Relaxed point defects in SrGeO3 (C2/c)

Each is one defect in a periodic cell, named by the atoms that it adds and removes. Nearby atoms may have rearranged, and its site needn't be the most stable one. Unless it was free, the lattice is the bulk crystal's, which may come from another functional.

One interstitial P atom (Ge18O54PSr18, charge +2, atomic moments summing to 0.7 μB), loosely relaxed in r2SCAN:
91
Lattice="-4.0989 0 10.4936 12.5624 0 0.0006 6.2812 10.9085 0.0003" pbc="T T T"
Sr 3.148 1.838 0.004
Sr 5.23 5.392 0.026
O 7.507 6.641 0.91
O 13.756 2.989 0.98
O 11.464 6.845 0.984
O 9.187 10.23 1.032
O 5.258 3.169 1.054
O 15.578 6.578 1.069
O 14.691 10.829 1.166
O 10.899 0.021 1.475
O 9.405 2.184 1.466
P 9.45 0.63 2.1
O 6.567 8.851 2.184
O 10.058 4.915 2.264
O 6.627 1.248 2.529
Ge 11.47 6.105 2.543
Ge 6.911 7.049 2.484
O 3.704 1.442 2.61
Ge 5.237 2.403 2.615
Ge 13.286 3.337 2.615
O 12.998 5.131 2.583
O 5.297 6.223 2.613
O 11.381 9.682 2.588
Ge 13.118 10.313 2.638
Ge 9.786 10.542 2.634
Ge 3.609 6.895 2.663
O 16.3 8.719 2.677
O 11.658 2.533 2.765
Ge 10.032 3.246 2.835
Ge 5.184 9.768 2.781
O 7.602 6.851 4.049
O 11.341 6.719 4.146
O 1.361 3.028 4.182
O 5.334 3.119 4.187
O 3.033 6.537 4.253
O 9.233 10.238 4.25
O 13.598 10.153 4.315
O 9.35 3.093 4.398
O 5.412 10.383 4.353
Sr 7.358 1.736 5.208
Sr 5.266 5.364 5.18
Sr 11.48 8.984 5.249
Sr -0.906 1.766 5.339
Sr 3.19 1.826 5.269
Sr 1.076 5.412 5.264
Sr 9.359 5.558 5.3
Sr 15.599 9.105 5.268
Sr 7.401 9.096 5.362
O 5.378 7.91 6.1
O 5.368 0.643 6.194
O 11.68 4.293 6.234
O 9.507 0.419 6.265
O 3.191 4.042 6.306
O 7.204 4.441 6.315
O 13.407 7.862 6.334
O 0.996 0.761 6.404
O 9.439 7.716 6.377
Ge 4.835 7.603 7.705
Ge 4.923 0.361 7.844
Ge 9.485 1.133 7.835
O 8.03 2.217 7.784
Ge 11.129 3.995 7.849
O 4.706 5.807 7.801
O 3.176 8.334 7.771
O -1.597 2.178 7.906
Ge 7.829 4.018 7.865
Ge 3.24 4.74 7.88
O 9.482 4.771 7.9
O 1.741 5.766 7.941
Ge 1.531 7.563 7.889
Ge 9.471 8.438 7.942
O 7.982 9.471 7.927
O 10.966 9.46 7.925
Ge 1.606 0.373 7.968
O 3.262 1.104 7.982
O 5.682 0.743 9.339
O 5.458 8.002 9.28
O -3.138 0.445 9.431
O -0.802 4.356 9.419
O 3.351 4.11 9.496
O 7.259 4.271 9.497
O 1.052 7.97 9.513
O 1.063 0.668 9.601
O 9.484 7.802 9.559
Sr 5.376 5.636 10.336
Sr 3.356 9.071 10.296
Sr 3.139 1.933 10.448
Sr 7.553 1.878 10.36
Sr 11.598 8.908 10.405
Sr 9.547 5.503 10.482
Sr 7.234 9.056 10.489

One interstitial F atom (FGe18O54Sr18, charge +1), loosely relaxed in r2SCAN:
91
Lattice="-4.0989 0 10.4936 12.5624 0 0.0006 6.2812 10.9085 0.0003" pbc="T T T"
Sr 3.184 1.77 0.036
O 13.69 2.959 0.866
O 7.496 6.554 0.924
O 13.76 10.221 0.944
O 9.354 2.899 1.044
O 5.281 3.184 1.027
O 11.601 6.777 1.031
O 17.886 10.484 1.013
O 15.545 6.549 1.053
O 9.302 10.189 1.081
Ge 13.106 3.319 2.429
Ge 6.947 6.885 2.536
O 16.375 8.722 2.539
O 3.804 1.447 2.612
O 6.769 1.439 2.599
Ge 5.294 2.492 2.61
Ge 9.884 3.26 2.647
O 10.111 5.059 2.624
O 5.285 6.148 2.569
Ge 11.566 6.135 2.633
Ge 3.644 6.92 2.604
O 6.797 8.691 2.56
Ge 5.313 9.735 2.567
O 11.572 9.785 2.612
Ge 13.225 10.539 2.565
O 11.57 2.498 2.718
O 13.082 5.064 2.704
Ge 9.928 10.544 2.656
F 1.447 2.757 3.851
O 7.561 6.52 4.11
O 13.855 10.183 4.137
O 9.269 2.878 4.207
O 5.289 3.169 4.204
O 3.113 6.622 4.23
O 11.61 6.892 4.173
O 5.319 10.364 4.178
O 9.37 10.24 4.272
Sr -1.076 1.605 5.21
Sr 7.371 1.782 5.227
Sr 5.35 5.415 5.192
Sr 9.469 5.465 5.227
Sr 13.703 5.651 5.241
Sr 7.418 9.039 5.199
Sr 3.206 9.096 5.223
Sr 11.625 9.067 5.232
Sr 3.279 1.812 5.292
O 11.681 4.097 5.38
O 5.425 0.672 6.214
O 3.103 4.074 6.222
O 9.456 7.691 6.244
O 5.466 7.925 6.198
O 9.496 0.403 6.275
O 0.973 0.765 6.272
O 7.229 4.291 6.298
O 13.563 8.003 6.332
O 11.885 4.865 6.646
O -1.566 2.244 7.684
Ge 4.864 0.314 7.818
O 3.227 1.095 7.848
Ge 9.533 1.13 7.84
Ge 3.218 4.744 7.82
O 4.715 5.773 7.78
Ge 4.909 7.581 7.805
Ge 9.477 8.396 7.82
O 10.977 9.422 7.812
O 8.009 9.465 7.813
Ge 1.561 0.362 7.853
O 8.036 2.148 7.875
Ge 7.819 3.954 7.884
O 9.471 4.728 7.856
O 1.778 5.841 7.91
Ge 1.614 7.645 7.914
O 3.274 8.377 7.864
Ge 11.094 3.991 7.987
O -2.913 0.468 9.426
O 5.49 0.652 9.392
O 3.27 4.034 9.396
O 9.496 7.725 9.414
O 5.542 7.895 9.387
O 0.991 0.681 9.461
O 7.275 4.279 9.493
O 1.045 7.982 9.516
O -0.861 4.272 9.561
Sr 7.377 1.745 10.428
Sr 5.34 5.423 10.448
Sr 3.278 1.838 10.466
Sr 1.149 5.399 10.481
Sr 9.516 5.546 10.458
Sr 7.415 9.038 10.477
Sr 3.314 9.117 10.455
Sr 11.615 9.077 10.458

One interstitial F atom (FGe18O54Sr18, charge +3), loosely relaxed in r2SCAN:
91
Lattice="-4.0989 0 10.4936 12.5624 0 0.0006 6.2812 10.9085 0.0003" pbc="T T T"
Sr 5.098 5.449 0.036
Sr 9.452 5.406 0.031
Sr 15.704 9.131 0.038
Sr 7.467 1.855 0.113
O 13.764 3.057 0.874
O 7.434 6.573 0.853
O 5.251 3.203 1.004
O 11.547 6.789 1.008
O 9.257 10.148 1.014
O 13.718 10.25 0.954
O 9.452 2.856 1.084
O 15.47 6.638 1.084
O 17.796 10.491 1.078
Ge 13.198 3.408 2.442
Ge 6.89 6.898 2.459
O 6.755 8.701 2.543
O 3.765 1.434 2.551
O 6.719 1.448 2.633
Ge 5.242 2.499 2.575
O 10.107 5.064 2.63
O 5.221 6.18 2.552
Ge 11.539 6.174 2.614
Ge 5.293 9.777 2.647
O 11.508 9.781 2.604
Ge 9.859 10.533 2.585
Ge 13.164 10.536 2.572
Ge 9.979 3.265 2.671
O 13.061 5.14 2.733
Ge 3.563 6.935 2.661
O 16.363 8.737 2.709
O 11.685 2.565 2.803
F 1.566 2.961 3.913
O 7.547 6.506 4.018
O 13.794 10.171 4.141
O 9.369 2.888 4.243
O 5.187 3.172 4.182
O 11.532 6.892 4.179
O 9.286 10.288 4.221
O 5.42 10.451 4.247
O 3.036 6.521 4.269
Sr 3.446 1.691 5.134
Sr 5.457 5.456 5.054
Sr 7.421 8.861 5.066
Sr 11.396 1.733 5.245
Sr 7.412 1.787 5.212
Sr 9.415 5.476 5.228
Sr 11.587 9.089 5.201
Sr 15.716 9.099 5.246
Sr 13.483 5.714 5.266
O 11.598 4.345 6.11
O 5.45 7.836 6.145
O 5.462 0.668 6.211
O 9.421 7.726 6.211
O 9.483 0.418 6.27
O 7.217 4.29 6.262
O 13.462 7.997 6.342
O 1.179 1.565 6.594
O 2.464 3.579 6.593
O 1.233 2.949 7.078
O 4.433 5.612 7.406
O 8.059 9.763 7.429
Ge 4.815 7.426 7.702
Ge 9.424 8.512 7.743
O -1.586 2.188 7.789
O 8.009 2.16 7.849
Ge 11.117 4.007 7.754
O 9.461 4.75 7.821
O 3.217 8.273 7.831
O 10.963 9.455 7.808
Ge 4.998 0.325 7.851
Ge 9.492 1.128 7.854
Ge 7.82 3.97 7.854
O 1.598 5.798 7.861
Ge 1.522 7.636 7.914
Ge 1.781 0.514 8.035
O 3.403 1.218 7.967
Ge 3.013 4.728 7.989
O -0.818 4.369 9.323
O 5.52 7.642 9.262
O 9.268 7.88 9.335
O -3.005 0.449 9.439
O 5.619 0.602 9.427
O 7.257 4.308 9.458
O 0.981 7.971 9.518
O 1.074 0.663 9.578
O 3.226 4.095 9.552
Sr 9.507 5.616 10.324
Sr -0.932 1.857 10.426
Sr 3.22 9.113 10.435
Sr 7.458 1.753 10.453
Sr 7.295 9.002 10.484

One interstitial F atom (FGe18O54Sr18, atomic moments summing to 0.9 μB), loosely relaxed in r2SCAN:
91
Lattice="-4.0989 0 10.4936 12.5624 0 0.0006 6.2812 10.9085 0.0003" pbc="T T T"
Sr 11.466 1.771 0.028
Sr 9.422 5.458 0.006
Sr 7.396 9.129 0.023
Sr 15.717 9.127 0.01
O 13.635 10.238 0.818
O 13.729 2.94 0.973
O 5.205 3.209 1.025
O 7.462 6.603 0.97
O 11.514 6.836 1.045
O 17.841 10.443 1.023
O 9.253 2.996 1.053
O 15.554 6.546 1.081
O 9.415 10.119 1.142
Ge 13.496 10.723 2.487
F 9.014 0.299 2.644
O 3.79 1.456 2.639
O 6.777 1.555 2.607
Ge 5.255 2.533 2.615
O 11.509 2.522 2.62
Ge 13.164 3.274 2.581
O 10.053 5.087 2.638
O 13.012 5.083 2.609
O 5.266 6.138 2.622
Ge 11.529 6.134 2.624
Ge 6.906 6.923 2.584
O 6.722 8.725 2.614
O 16.343 8.696 2.634
Ge 5.232 9.788 2.621
Ge 9.85 3.272 2.654
Ge 3.616 6.894 2.655
O 11.749 9.92 2.688
Ge 10.035 10.556 2.702
O 1.231 2.916 4.151
O 5.26 3.215 4.205
O 7.529 6.569 4.16
O 11.56 6.823 4.211
O 13.617 10.132 4.177
O 5.301 10.434 4.224
O 9.313 3.001 4.284
O 3.056 6.585 4.271
O 9.424 10.194 4.286
Sr -1 1.762 5.211
Sr 3.151 1.862 5.247
Sr 1.089 5.446 5.238
Sr 5.309 5.428 5.239
Sr 9.439 5.484 5.246
Sr 7.388 9.095 5.219
Sr 15.754 9.113 5.247
Sr 7.336 1.903 5.263
Sr 11.537 8.998 5.3
O 5.419 0.689 6.224
O 11.697 4.307 6.213
O 5.414 7.968 6.211
O 9.403 0.423 6.268
O 0.94 0.69 6.296
O 3.168 4.082 6.277
O 7.2 4.325 6.347
O 9.462 7.701 6.297
O 13.517 7.994 6.323
Ge 4.85 0.358 7.829
O -1.611 2.16 7.82
Ge 11.135 3.966 7.819
O 4.688 5.824 7.835
Ge 4.865 7.63 7.826
Ge 1.545 0.353 7.883
O 3.198 1.112 7.855
Ge 9.472 1.108 7.861
O 8 2.172 7.899
Ge 7.838 3.98 7.92
O 9.488 4.733 7.862
Ge 3.2 4.784 7.856
O 1.721 5.836 7.874
Ge 1.564 7.644 7.904
O 3.218 8.393 7.864
Ge 9.482 8.398 7.88
O 8.006 9.453 7.879
O 10.959 9.457 7.863
O -3.024 0.423 9.448
O 5.469 0.713 9.405
O 3.224 4.106 9.445
O -0.803 4.307 9.396
O 5.488 7.974 9.4
O 0.967 0.703 9.478
O 7.285 4.32 9.528
O 9.52 7.696 9.457
O 1.002 7.972 9.513
Sr 3.25 1.9 10.445
Sr -0.954 1.828 10.488
Sr 1.098 5.428 10.485
Sr 9.539 5.483 10.488
Sr 7.415 9.044 10.487

One interstitial F atom (FGe18O54Sr18, charge +2, atomic moments summing to 0.9 μB), loosely relaxed in r2SCAN:
91
Lattice="-4.0989 0 10.4936 12.5624 0 0.0006 6.2812 10.9085 0.0003" pbc="T T T"
Sr 7.407 1.891 0.036
Sr 15.693 9.102 0.011
Sr 11.46 9.003 0.109
O 13.714 3.017 0.842
O 7.458 6.551 0.908
O 9.355 2.95 1.026
O 5.263 3.202 0.988
O 11.637 6.76 1.046
O 13.717 10.207 0.976
O 17.803 10.505 1.048
O 15.495 6.611 1.053
O 9.243 10.233 1.107
Ge 13.122 3.325 2.41
Ge 6.878 6.874 2.507
O 3.787 1.507 2.611
O 6.762 1.467 2.586
Ge 5.291 2.529 2.575
Ge 9.892 3.309 2.619
O 10.101 5.098 2.637
O 5.219 6.147 2.567
Ge 3.582 6.936 2.625
O 6.731 8.686 2.552
O 16.35 8.743 2.631
Ge 5.277 9.776 2.612
Ge 13.179 10.561 2.586
O 11.567 2.53 2.687
Ge 11.584 6.141 2.651
O 11.505 9.837 2.658
Ge 9.86 10.612 2.678
O 13.063 5.04 2.8
F 1.421 2.697 3.845
O 7.517 6.523 4.082
O 9.31 2.933 4.205
O 5.314 3.205 4.173
O 3.028 6.607 4.238
O 11.591 6.868 4.211
O 13.802 10.215 4.161
O 5.367 10.452 4.209
O 9.288 10.344 4.304
Sr 7.415 8.896 5.087
Sr 11.324 1.74 5.166
Sr 7.372 1.822 5.218
Sr 3.409 1.923 5.225
Sr 5.307 5.441 5.201
Sr 9.41 5.468 5.226
Sr 11.611 9.084 5.221
Sr 15.721 9.108 5.236
Sr 13.616 5.631 5.331
O 11.666 4.284 6.133
O 5.432 0.71 6.221
O 3.14 4.113 6.215
O 9.429 7.691 6.223
O 5.439 7.942 6.196
O 9.443 0.441 6.256
O 7.218 4.331 6.286
O 13.503 8.008 6.35
O 0.84 1.034 6.555
O 0.973 2.398 6.573
O 7.974 9.553 7.598
Ge 4.887 0.335 7.821
O 3.233 1.136 7.813
O -1.605 2.155 7.809
Ge 11.146 3.961 7.769
O 9.498 4.727 7.804
Ge 3.197 4.769 7.827
O 4.683 5.809 7.813
Ge 4.881 7.615 7.808
Ge 9.436 8.426 7.78
O 10.928 9.454 7.797
Ge 9.464 1.118 7.853
O 7.988 2.171 7.854
Ge 7.837 3.985 7.864
O 1.733 5.845 7.876
Ge 1.581 7.659 7.922
O 3.238 8.393 7.859
Ge 1.675 0.34 8.076
O -0.794 4.326 9.339
O -3.054 0.443 9.44
O 5.448 0.666 9.413
O 3.244 4.045 9.393
O 9.36 7.812 9.385
O 5.529 7.956 9.378
O 7.308 4.329 9.479
O 1.005 7.987 9.522
O 1.064 0.616 9.643
Sr 9.552 5.561 10.343
Sr 7.375 1.748 10.414
Sr 5.341 5.455 10.428
Sr -0.95 1.826 10.467
Sr 1.102 5.418 10.451
Sr 3.263 9.13 10.474

One interstitial F atom (FGe36O108Sr36, charge -1), relaxed in r2SCAN:
181
Lattice="0 -14.5447 0 10.3801 -3.6362 -10.4933 8.4635 -7.2723 10.4943" pbc="T T T"
O 9.349 -15.655 -7.872
Ge 11.001 -14.897 -7.912
O 7.869 -13.091 -7.859
O 10.833 -13.088 -7.884
Ge 9.351 -12.04 -7.872
O 9.366 -8.355 -7.876
Ge 11.045 -7.608 -7.905
O 7.836 -5.814 -7.856
O 10.794 -5.812 -7.882
Ge 9.319 -4.765 -7.869
O 11.619 -15.242 -6.335
O 9.374 -11.353 -6.286
O 11.576 -8.016 -6.31
O 9.348 -4.075 -6.284
O 7.142 -15.224 -6.222
O 13.427 -11.578 -6.222
O 7.149 -7.96 -6.222
O 13.448 -18.757 -6.119
Sr 9.412 -16.406 -5.253
Sr 13.559 -16.366 -5.301
Sr 11.477 -12.736 -5.251
Sr 9.416 -9.121 -5.267
Sr 13.543 -9.036 -5.262
Sr 11.52 -5.478 -5.29
Sr 7.262 -12.694 -5.237
Sr 5.194 -9.096 -5.241
Sr 7.26 -5.423 -5.233
Sr 5.194 -1.822 -5.243
O 9.515 -13.867 -4.273
O 9.52 -6.587 -4.269
O 13.565 -21.394 -4.198
O 7.274 -17.744 -4.205
O 11.297 -17.484 -4.154
O 13.558 -14.115 -4.217
O 5.04 -13.848 -4.162
O 7.28 -10.475 -4.204
O 11.309 -10.219 -4.162
O 5.034 -6.579 -4.153
Ge 15.247 -17.837 -2.66
Ge 8.959 -14.196 -2.661
Ge 15.237 -10.573 -2.672
Ge 8.961 -6.924 -2.661
Ge 2.679 -3.292 -2.661
Ge 13.59 -20.692 -2.62
O 12.109 -19.644 -2.606
O 15.072 -19.644 -2.628
Ge 11.94 -17.835 -2.592
Ge 7.304 -17.056 -2.619
O 13.594 -17.085 -2.621
O 5.824 -16.005 -2.611
O 8.785 -16.002 -2.636
Ge 5.66 -14.198 -2.582
O 7.311 -13.438 -2.628
Ge 13.587 -13.432 -2.632
O 12.108 -12.375 -2.611
O 15.068 -12.38 -2.64
Ge 2.68 -10.574 -2.648
Ge 11.938 -10.568 -2.592
Ge 7.31 -9.785 -2.619
O 13.588 -9.812 -2.629
O 5.826 -8.74 -2.606
O 8.789 -8.732 -2.635
Ge 5.654 -6.934 -2.575
O 7.305 -6.175 -2.619
O 15.861 -17.483 -1.079
O 9.585 -13.845 -1.088
O 3.298 -10.196 -1.079
O 15.855 -10.212 -1.096
O 9.583 -6.577 -1.084
O 3.31 -2.949 -1.088
O 13.614 -21.38 -1.033
O 17.661 -21.143 -0.971
O 7.344 -17.747 -1.037
O 11.387 -17.507 -0.975
O 13.611 -14.112 -1.041
O 5.114 -13.863 -0.975
O 17.657 -13.869 -0.974
O 7.339 -10.473 -1.033
O 11.382 -10.235 -0.979
O 1.054 -6.837 -1.035
O 5.094 -6.606 -0.967
Sr 17.771 -23.683 0.002
Sr 11.489 -20.036 0.004
Sr 15.707 -19.999 -0.004
Sr 5.186 -16.398 0.047
Sr 9.42 -16.37 0.001
Sr 17.778 -16.396 0.021
Sr 13.643 -16.334 -0.01
Sr 11.489 -12.767 0.004
Sr 7.341 -12.694 0.014
Sr 15.701 -12.732 -0.005
Sr 5.204 -9.161 0.035
Sr 1.086 -9.057 -0.007
Sr 9.421 -9.094 0.001
Sr 13.64 -9.061 -0.015
Sr 3.157 -5.426 0.023
Sr 7.347 -5.422 0.005
Sr 1.118 -1.787 0.032
Sr 3.148 -12.788 0.082
O 13.748 -18.867 0.978
O 17.789 -18.625 1.037
O 7.481 -15.221 0.974
O 2.99 -15.135 1.013
O 11.516 -14.988 1.043
O 1.168 -11.583 0.967
O 13.743 -11.59 0.973
O 17.757 -11.347 1.041
O 7.469 -7.956 0.98
O 11.515 -7.716 1.039
O 1.157 -4.333 0.963
O 5.289 -4.109 1.014
O 15.54 -22.524 1.087
O 9.274 -18.893 1.09
O 15.545 -15.256 1.089
O 9.276 -11.611 1.084
O 5.214 -11.382 1.063
O 2.982 -7.965 1.095
O 11.543 -19.297 2.627
Ge 13.191 -18.538 2.589
O 10.063 -16.733 2.639
O 13.021 -16.731 2.614
O 5.298 -15.699 2.626
Ge 11.541 -15.679 2.627
Ge 6.908 -14.899 2.589
O 6.772 -13.092 2.612
Ge 5.213 -12.139 2.631
O 11.541 -12.021 2.624
Ge 13.191 -11.264 2.586
O 10.06 -9.454 2.637
O 13.021 -9.456 2.611
O 5.256 -8.37 2.627
Ge 11.541 -8.404 2.625
Ge 6.905 -7.611 2.588
O 3.777 -5.796 2.639
O 6.729 -5.813 2.61
Ge 5.251 -4.723 2.629
Ge 16.164 -22.17 2.661
Ge 9.892 -18.539 2.666
Ge 3.532 -15.202 2.678
Ge 16.175 -14.898 2.662
O 3.816 -13.248 2.651
Ge 9.89 -11.262 2.662
Ge 3.61 -7.602 2.664
F 3.161 -2.579 2.705
O 13.814 -18.889 4.164
O 7.552 -15.247 4.161
O 11.569 -14.992 4.212
O 13.809 -11.614 4.163
O 5.274 -11.382 4.198
O 7.534 -7.979 4.157
O 11.566 -7.715 4.21
O 5.346 -4.119 4.245
O 9.339 -18.867 4.277
O 9.342 -11.587 4.277
Sr 11.586 -20.04 5.249
Sr 5.289 -16.41 5.21
Sr 11.587 -12.77 5.244
Sr 7.371 -12.733 5.232
Sr 5.301 -9.163 5.219
Sr 7.367 -5.46 5.242
Sr 9.431 -16.333 5.264
Sr 9.433 -9.057 5.257
O 11.705 -17.516 6.234
O 5.449 -13.874 6.237
O 11.698 -10.235 6.22
O 5.418 -6.614 6.213
O 9.47 -21.383 6.288
O 7.215 -17.471 6.338
O 9.475 -14.11 6.289
O 7.222 -10.206 6.336
Ge 9.487 -20.697 7.877
O 10.971 -19.651 7.863
O 8.007 -19.64 7.88
Ge 7.837 -17.834 7.909
O 9.492 -17.085 7.876
Ge 9.494 -13.421 7.875
O 8.016 -12.367 7.887
O 10.976 -12.371 7.856
Ge 7.843 -10.561 7.912
O 9.495 -9.806 7.872
O 9.481 -21.396 9.455

One interstitial Fe atom (FeGe18O54Sr18, charge +2, atomic moments summing to 3.8 μB), loosely relaxed in r2SCAN:
91
Lattice="-4.0989 0 10.4936 12.5624 0 0.0006 6.2812 10.9085 0.0003" pbc="T T T"
Sr 3.134 1.829 0.01
Sr 5.218 5.444 0.012
Sr 13.628 5.446 0.012
O 13.779 2.974 1.009
O 7.492 6.63 0.954
O 11.486 6.829 1.026
Fe 9.326 0.65 1.118
O 5.155 3.244 1.077
O 15.553 6.487 1.126
O 9.273 10.177 1.078
O 14.073 10.345 1.142
O 17.386 10.644 1.161
O 9.212 2.538 1.276
O 6.642 8.804 2.411
O 10.033 4.995 2.46
Ge 6.909 6.994 2.546
O 11.599 9.811 2.482
O 3.76 1.44 2.64
O 6.698 1.489 2.551
O 11.579 2.508 2.622
Ge 13.221 3.296 2.625
O 12.99 5.094 2.627
Ge 11.489 6.112 2.598
O 5.29 6.175 2.632
Ge 9.918 10.54 2.638
Ge 5.207 2.527 2.655
Ge 9.934 3.229 2.736
Ge 3.613 6.861 2.703
O 16.284 8.674 2.657
Ge 5.153 9.777 2.658
Ge 13.187 10.614 2.659
O 7.572 6.728 4.119
O 1.278 2.94 4.193
O 11.439 6.795 4.182
O 13.756 10.276 4.247
O 5.264 10.443 4.24
O 9.366 2.971 4.344
O 5.276 3.169 4.252
O 3.064 6.535 4.31
O 9.422 10.179 4.259
Sr 5.317 5.418 5.237
Sr 7.398 9.112 5.234
Sr -0.933 1.769 5.286
Sr 3.187 1.839 5.3
Sr 7.359 1.834 5.32
Sr 1.08 5.429 5.264
Sr 9.414 5.525 5.27
Sr 11.561 9.022 5.278
Sr 15.692 9.122 5.276
O 11.676 4.311 6.217
O 5.43 7.971 6.177
O 9.505 0.43 6.287
O 1.002 0.695 6.341
O 3.195 4.043 6.316
O 7.227 4.364 6.335
O 9.491 7.739 6.312
O 13.473 7.964 6.334
O 5.433 0.672 6.366
Ge 11.147 3.998 7.838
O 4.713 5.833 7.817
Ge 4.867 7.636 7.776
O 3.212 8.379 7.833
Ge 1.564 0.328 7.931
Ge 9.533 1.125 7.861
O -1.56 2.182 7.885
O 8.061 2.197 7.873
Ge 7.85 4.004 7.904
Ge 3.229 4.793 7.865
O 9.495 4.761 7.899
O 1.733 5.814 7.871
Ge 1.567 7.614 7.892
Ge 9.466 8.394 7.905
O 7.983 9.434 7.917
Ge 4.868 0.341 7.969
O 3.217 1.093 7.998
O 10.949 9.449 8
O -0.784 4.355 9.408
O 5.464 7.979 9.37
O -3.038 0.445 9.462
O 0.982 0.668 9.538
O 5.546 0.722 9.539
O 3.27 4.181 9.489
O 7.28 4.275 9.53
O 9.461 7.676 9.484
O 1.051 7.939 9.523
Sr 7.651 1.854 10.414
Sr 2.936 2.056 10.41
Sr 5.361 5.575 10.421
Sr 3.328 9.084 10.416
Sr 11.547 8.713 10.452
Sr 7.324 9.026 10.476

One interstitial Fe atom (FeGe18O54Sr18, charge +4, atomic moments summing to 3.9 μB), loosely relaxed in r2SCAN:
91
Lattice="-4.0989 0 10.4936 12.5624 0 0.0006 6.2812 10.9085 0.0003" pbc="T T T"
Sr 3.146 1.807 0.018
Sr 5.23 5.445 0.015
Sr 13.609 5.434 0.014
Fe 9.42 0.572 0.887
O 7.499 6.633 0.944
O 13.819 2.992 1.027
O 11.477 6.816 1.019
O 5.131 3.259 1.087
O 15.548 6.427 1.14
O 9.289 10.177 1.061
O 14.166 10.439 1.146
O 17.368 10.733 1.244
O 9.238 2.381 1.302
O 10.033 4.922 2.387
O 6.63 8.817 2.363
O 11.646 9.842 2.416
Ge 6.91 7.006 2.529
O 3.756 1.436 2.643
O 6.697 1.531 2.559
O 11.616 2.486 2.613
Ge 13.245 3.303 2.64
O 12.988 5.093 2.633
Ge 11.464 6.068 2.576
O 5.299 6.179 2.632
O 16.277 8.658 2.586
Ge 9.944 10.535 2.619
Ge 5.186 2.541 2.667
Ge 9.961 3.171 2.734
Ge 3.615 6.839 2.705
Ge 5.143 9.743 2.688
Ge 13.207 10.668 2.657
O 7.578 6.75 4.103
O 1.287 2.951 4.216
O 11.391 6.761 4.158
O 9.46 10.152 4.237
O 13.777 10.282 4.227
O 9.383 2.944 4.339
O 5.252 3.175 4.269
O 3.07 6.552 4.318
O 5.254 10.408 4.263
Sr 5.324 5.429 5.234
Sr 11.566 8.998 5.25
Sr 7.423 9.114 5.245
Sr -0.909 1.75 5.282
Sr 3.19 1.821 5.296
Sr 7.364 1.833 5.316
Sr 1.08 5.437 5.26
Sr 9.402 5.514 5.261
Sr 15.684 9.11 5.275
O 11.675 4.304 6.201
O 5.435 7.965 6.158
O 9.509 0.429 6.284
O 1.039 0.705 6.339
O 3.176 4.042 6.318
O 7.237 4.356 6.322
O 9.5 7.737 6.302
O 13.465 7.945 6.327
O 5.441 0.641 6.362
Ge 11.145 3.994 7.823
O 4.713 5.826 7.795
Ge 4.866 7.632 7.755
O 3.21 8.375 7.816
Ge 1.575 0.327 7.936
Ge 4.848 0.299 7.942
Ge 9.539 1.126 7.858
O -1.55 2.18 7.879
O 8.066 2.196 7.878
Ge 7.854 4.002 7.896
Ge 3.226 4.8 7.871
O 9.499 4.761 7.891
O 1.727 5.811 7.884
Ge 1.566 7.613 7.888
Ge 9.457 8.376 7.899
O 7.99 9.434 7.909
O 3.236 1.086 8.04
O 10.952 9.425 8.042
O -0.784 4.355 9.396
O 5.459 7.97 9.351
O -3.032 0.454 9.464
O 0.991 0.668 9.54
O 5.561 0.726 9.524
O 3.279 4.187 9.494
O 7.291 4.269 9.527
O 9.438 7.653 9.477
O 1.047 7.952 9.518
Sr 7.758 1.927 10.429
Sr 2.882 2.089 10.431
Sr 5.365 5.585 10.389
Sr 11.506 8.582 10.45
Sr 7.307 9.016 10.448
Sr 3.354 9.076 10.389

One interstitial Fe atom (FeGe18O54Sr18, atomic moments summing to 2.3 μB), loosely relaxed in r2SCAN:
91
Lattice="-4.0989 0 10.4936 12.5624 0 0.0006 6.2812 10.9085 0.0003" pbc="T T T"
Sr 3.136 1.821 0.026
Sr 5.192 5.448 0.008
Sr 9.418 5.373 0.046
Sr 13.616 5.467 0.018
Sr 11.516 9.014 0.05
O 9.286 2.748 1.023
O 13.759 2.966 0.984
O 5.163 3.225 1.04
O 7.485 6.618 0.951
O 13.941 10.399 0.965
O 15.539 6.571 1.092
O 11.429 6.765 1.054
O 9.354 10.159 1.087
O 17.312 10.688 1.2
Fe 9.26 0.757 1.646
O 6.581 8.821 2.342
Ge 6.874 7.026 2.523
O 11.724 9.91 2.515
O 3.768 1.451 2.639
O 6.734 1.574 2.636
Ge 5.215 2.548 2.639
Ge 13.198 3.269 2.608
O 10.041 4.849 2.563
O 13.006 5.076 2.615
Ge 11.437 5.999 2.614
O 5.26 6.197 2.612
Ge 10.032 10.544 2.638
O 11.596 2.445 2.658
Ge 3.585 6.901 2.68
O 16.251 8.708 2.705
Ge 5.113 9.829 2.678
Ge 13.42 10.687 2.671
Ge 9.828 2.97 2.759
O 7.546 6.762 4.093
O 1.298 2.954 4.176
O 5.208 3.243 4.221
O 11.447 6.755 4.177
O 9.44 10.149 4.226
O 3.048 6.535 4.287
O 13.7 10.215 4.338
O 5.336 10.393 4.293
O 9.396 3.044 4.483
Sr 1.075 5.424 5.241
Sr 5.291 5.445 5.236
Sr 9.413 5.486 5.198
Sr 11.592 9.018 5.203
Sr 7.415 9.102 5.236
Sr -0.953 1.771 5.275
Sr 3.185 1.847 5.268
Sr 7.377 1.823 5.282
Sr 15.697 9.125 5.291
O 5.395 0.692 6.246
O 5.46 7.929 6.212
O 9.508 0.407 6.332
O 0.99 0.68 6.319
O 3.167 4.063 6.314
O 11.736 4.291 6.253
O 7.199 4.378 6.326
O 9.45 7.685 6.299
O 13.502 7.972 6.343
Ge 11.142 3.994 7.849
Ge 4.906 7.606 7.82
Ge 1.563 0.319 7.91
Ge 4.877 0.333 7.861
O 3.214 1.079 7.931
Ge 9.505 1.13 7.895
O -1.582 2.181 7.917
O 8.04 2.206 7.858
Ge 7.852 4.016 7.883
Ge 3.203 4.789 7.877
O 9.498 4.767 7.863
O 1.718 5.828 7.895
O 4.704 5.806 7.859
Ge 1.583 7.632 7.91
O 3.247 8.359 7.854
Ge 9.481 8.379 7.875
O 7.999 9.426 7.9
O 10.964 9.429 7.868
O 5.554 0.668 9.415
O -0.815 4.365 9.427
O 5.517 7.981 9.394
O -3.086 0.44 9.489
O 0.963 0.67 9.502
O 3.209 4.137 9.481
O 7.292 4.312 9.502
O 9.507 7.702 9.474
O 1.063 7.988 9.531
Sr 3.06 1.942 10.403
Sr 7.484 1.86 10.426
Sr 11.586 8.96 10.421
Sr 3.403 9.074 10.426
